Relaxed structures: P-3m1 SiTe2(01-11) on Fm-3m PbSe(100)

5 cells of SiTe2(01-11) on 8 of PbSe(100), with [10-1-1] along [01-3]; the film is strained by +3.2% and +2.7% in the plane and −2.0% along its normal. The learned potential PET-MAD placed the film on the substrate, for up to three pairs of terminations. DFT then relaxed up to 6 Å on each side of the interface, with the rest of the substrate held and the rest of the film rigid, and the same atoms of each slab alone.

The interface (64 Pb, 64 Se, 20 Si and 40 Te atoms), relaxed in r2SCAN+rVV10:
188
Lattice="4.3452 8.6904 0 -13.0356 8.6904 0 0 0 48" pbc="T T F"
Se -4.348 4.338 6.546
Se -0.002 4.337 6.546
Se -8.693 8.683 6.546
Se -4.348 8.683 6.546
Se -0.003 8.683 6.546
Se 4.343 8.683 6.546
Se -8.693 13.028 6.546
Se -4.348 13.028 6.546
Pb -2.178 2.171 6.566
Pb -6.523 6.516 6.566
Pb -2.178 6.516 6.566
Pb 2.167 6.516 6.566
Pb -10.868 10.861 6.566
Pb -6.523 10.861 6.566
Pb -2.178 10.861 6.566
Pb -6.523 15.206 6.566
Pb -4.349 4.345 9.443
Pb -0.003 4.345 9.443
Pb -8.694 8.69 9.443
Pb -4.349 8.69 9.443
Pb -0.003 8.69 9.443
Pb 4.342 8.69 9.443
Pb -8.694 13.035 9.443
Pb -4.349 13.035 9.443
Se -2.177 2.169 9.451
Se -6.522 6.514 9.451
Se -2.177 6.514 9.451
Se 2.168 6.514 9.451
Se -10.868 10.859 9.451
Se -6.522 10.859 9.451
Se -2.177 10.859 9.451
Se -6.522 15.204 9.451
Se 0 0 12.652
Pb -2.173 2.173 12.652
Se -4.345 4.345 12.652
Se 0 4.345 12.652
Pb -6.518 6.518 12.652
Pb -2.173 6.518 12.652
Pb 2.173 6.518 12.652
Se -8.69 8.69 12.652
Se -4.345 8.69 12.652
Se 0 8.69 12.652
Pb -10.863 10.863 12.652
Pb -6.518 10.863 12.652
Pb -2.173 10.863 12.652
Se -8.69 13.036 12.652
Se -4.345 13.036 12.652
Pb -6.518 15.208 12.652
Pb 0 0 15.725
Se -2.173 2.173 15.725
Pb -4.345 4.345 15.725
Pb 0 4.345 15.725
Se -6.518 6.518 15.725
Se -2.173 6.518 15.725
Se 2.173 6.518 15.725
Pb -8.69 8.69 15.725
Pb -4.345 8.69 15.725
Pb 0 8.69 15.725
Se -10.863 10.863 15.725
Se -6.518 10.863 15.725
Se -2.173 10.863 15.725
Pb -8.69 13.036 15.725
Pb -4.345 13.036 15.725
Se -6.518 15.208 15.725
Se 0 0 18.797
Pb -2.173 2.173 18.797
Se -4.345 4.345 18.797
Se 0 4.345 18.797
Pb -6.518 6.518 18.797
Pb -2.173 6.518 18.797
Pb 2.173 6.518 18.797
Se -8.69 8.69 18.797
Se -4.345 8.69 18.797
Se 0 8.69 18.797
Pb -10.863 10.863 18.797
Pb -6.518 10.863 18.797
Pb -2.173 10.863 18.797
Se -8.69 13.036 18.797
Se -4.345 13.036 18.797
Pb -6.518 15.208 18.797
Pb 0 0 21.87
Se -2.173 2.173 21.87
Pb -4.345 4.345 21.87
Pb 0 4.345 21.87
Se -6.518 6.518 21.87
Se -2.173 6.518 21.87
Se 2.173 6.518 21.87
Pb -8.69 8.69 21.87
Pb -4.345 8.69 21.87
Pb 0 8.69 21.87
Se -10.863 10.863 21.87
Se -6.518 10.863 21.87
Se -2.173 10.863 21.87
Pb -8.69 13.036 21.87
Pb -4.345 13.036 21.87
Se -6.518 15.208 21.87
Pb -2.171 2.179 25.005
Pb -2.188 6.501 25.003
Se -8.714 8.691 25.028
Se -4.359 8.693 25.02
Se -0.019 8.692 24.995
Se 4.329 8.684 24.956
Pb -6.54 10.85 25.013
Se -8.722 13.041 25.037
Pb -6.536 15.215 25.027
Se -4.351 4.339 25.083
Se -0.026 4.342 25.053
Pb -6.512 6.503 25.071
Pb 2.142 6.499 25.072
Pb -10.91 10.868 25.077
Pb -2.173 10.875 25.053
Se -4.359 13.028 25.073
Se -2.198 2.12 27.909
Se -2.174 6.545 27.887
Pb -8.721 8.666 27.949
Pb 0.002 8.691 27.9
Se -6.59 10.878 27.886
Pb -8.73 13.012 27.946
Se -6.522 15.241 27.917
Pb -8.674 17.337 27.928
Se -6.522 6.513 27.974
Se 2.149 6.528 28.009
Pb -4.351 8.664 27.961
Se -10.897 10.877 28.037
Se -2.204 10.861 27.994
Pb -4.362 12.969 27.979
Pb -0.122 4.312 28.103
Pb -4.256 4.356 28.087
Te -2.04 3.925 30.992
Te -5.296 10.886 31.225
Te -3.767 7.452 31.316
Te -1.206 11.149 31.346
Te -0.274 0.317 31.391
Te 0.374 7.531 31.361
Te -10.912 12.898 31.398
Te -7.229 13.989 31.395
Te -7.458 6.03 31.511
Te -9.432 9.178 31.866
Si -1.682 6.128 31.978
Si -3.214 9.777 32.1
Si -11.524 10.611 32.179
Si -4.992 13.165 32.236
Si -11.376 7.59 32.344
Si -0.952 11.184 33.849
Si 0.572 7.641 33.855
Si -10.408 12.937 33.904
Si -7.113 6.005 34.022
Te -1.305 6.119 34.505
Te -2.884 9.771 34.591
Te 1.038 2.401 34.654
Te -4.922 4.885 34.736
Te 2.751 6.64 34.718
Te 1.141 10.018 34.707
Te -4.619 13.176 34.73
Te -8.238 11.997 34.811
Te -6.863 16.115 34.816
Te -6.879 8.369 34.925
Si -9.426 9.429 34.869
Te -1.548 2.513 37.841
Te 1.642 4.089 37.801
Te -7.917 5.827 37.801
Te -3.286 5.989 37.841
Te -0.096 7.565 37.801
Te -9.655 9.303 37.801
Te -5.024 9.465 37.841
Te -1.834 11.041 37.801
Te -6.762 12.942 37.841
Te -8.5 16.418 37.841
Si -5.522 4.853 37.984
Si 2.299 6.591 37.984
Si -7.26 8.329 37.984
Si 0.561 10.067 37.984
Si -8.998 11.805 37.984
Si -1.566 2.496 40.383
Si -3.304 5.972 40.383
Si -5.042 9.448 40.383
Si -6.78 12.925 40.383
Si -8.518 16.401 40.383
Te -5.52 4.857 40.723
Te 2.301 6.595 40.723
Te -7.259 8.334 40.723
Te 0.563 10.072 40.723
Te -8.997 11.81 40.723
Te 0.461 1.336 41.395
Te -1.277 4.812 41.395
Te -3.015 8.288 41.395
Te -4.753 11.764 41.395
Te -6.491 15.241 41.395

The strained slab of P-3m1 SiTe2(01-11) alone (20 Si and 40 Te atoms), relaxed in r2SCAN+rVV10:
60
Lattice="4.3452 8.6904 0 -13.0356 8.6904 0 0 0 24" pbc="T T F"
Te -0.316 0.816 6.863
Te -2.053 4.293 6.863
Te -3.791 7.768 6.863
Te -5.529 11.243 6.864
Te -7.268 14.72 6.864
Te -7.366 5.973 7.02
Te 0.458 7.711 7.019
Te -9.103 9.448 7.019
Te -1.281 11.187 7.019
Te -10.841 12.925 7.019
Si 0.039 3.165 7.77
Si -1.699 6.642 7.77
Si -11.26 8.379 7.771
Si -3.437 10.117 7.77
Si -5.177 13.593 7.771
Si -7.108 6.131 9.501
Si 0.715 7.869 9.5
Si -8.846 9.606 9.5
Si -1.024 11.346 9.5
Si -10.583 13.083 9.499
Te 0.322 3.335 10.279
Te -1.416 6.812 10.28
Te -10.977 8.55 10.28
Te -3.154 10.289 10.28
Te -4.894 13.765 10.281
Te -4.958 5.036 10.355
Te 2.863 6.773 10.353
Te -6.697 8.511 10.354
Te 1.125 10.249 10.353
Te -8.435 11.987 10.353
Te -1.478 2.524 13.613
Te 1.712 4.1 13.573
Te -7.847 5.838 13.573
Te -3.216 6 13.613
Te -0.026 7.576 13.573
Te -9.585 9.314 13.573
Te -4.954 9.476 13.613
Te -1.764 11.052 13.573
Te -6.692 12.953 13.613
Te -8.43 16.429 13.613
Si -5.452 4.864 13.755
Si 2.37 6.602 13.755
Si -7.19 8.34 13.755
Si 0.631 10.078 13.755
Si -8.928 11.816 13.755
Si -1.496 2.507 16.154
Si -3.234 5.983 16.154
Si -4.972 9.459 16.154
Si -6.71 12.936 16.154
Si -8.448 16.412 16.154
Te -5.45 4.868 16.494
Te 2.371 6.606 16.494
Te -7.188 8.344 16.494
Te 0.633 10.082 16.494
Te -8.926 11.821 16.494
Te 0.531 1.347 17.167
Te -1.207 4.823 17.167
Te -2.945 8.299 17.167
Te -4.683 11.775 17.167
Te -6.421 15.252 17.167
